Relaxed structures: MoS2 on SnSe2

In the stack, the two sheets are strained by up to about 3% to share a cell.

The stack (Mo13S26Se18Sn9), relaxed in r2SCAN+rVV10:
66
Lattice="11.4514 0 0 -5.7257 9.9172 0 0 0 23.7125" pbc="T T F"
Se 0 2.204 7
Se 3.817 2.203 7
Se 7.635 2.204 7
Se -1.908 5.51 7
Se 1.909 5.509 7
Se 5.725 5.51 7
Se -3.818 8.816 7
Se 0 8.815 7
Se 3.817 8.816 7
Sn 0 0 8.579
Sn 3.816 0 8.578
Sn 7.635 0.001 8.578
Sn -1.908 3.306 8.579
Sn 1.909 3.305 8.579
Sn 5.726 3.306 8.579
Sn -3.818 6.611 8.579
Sn 0 6.611 8.577
Sn 3.817 6.611 8.578
Se 1.908 1.104 10.162
Se 5.729 1.105 10.159
Se 9.545 1.101 10.162
Se -0.004 4.405 10.159
Se 3.817 4.406 10.162
Se 7.633 4.408 10.162
Se -1.911 7.717 10.157
Se 1.91 7.711 10.155
Se 5.727 7.713 10.162
S 5.152 0.421 13.605
S 8.235 1.187 13.601
S -0.13 1.951 13.598
S 2.953 2.714 13.598
S 6.036 3.476 13.597
S -2.331 4.238 13.6
S 0.752 5.005 13.605
S 3.834 5.768 13.601
S 6.917 6.526 13.598
S -1.449 7.288 13.608
S 1.63 8.054 13.61
S 4.713 8.817 13.6
S -3.654 9.576 13.599
Mo 0.31 0.17 15.155
Mo 3.392 0.932 15.156
Mo 6.475 1.696 15.156
Mo 9.559 2.458 15.155
Mo 1.191 3.222 15.156
Mo 4.274 3.985 15.155
Mo 7.357 4.747 15.155
Mo -1.011 5.509 15.158
Mo 2.072 6.274 15.159
Mo 5.155 7.036 15.156
Mo -3.213 7.798 15.157
Mo -0.131 8.561 15.16
Mo 2.952 9.325 15.158
S 5.155 0.424 16.713
S 8.238 1.187 16.712
S -0.13 1.95 16.711
S 2.953 2.713 16.712
S 6.036 3.476 16.711
S -2.333 4.238 16.711
S 0.75 5.002 16.712
S 3.833 5.764 16.712
S 6.917 6.527 16.711
S -1.451 7.29 16.713
S 1.631 8.053 16.712
S 4.715 8.816 16.711
S -3.655 9.578 16.711
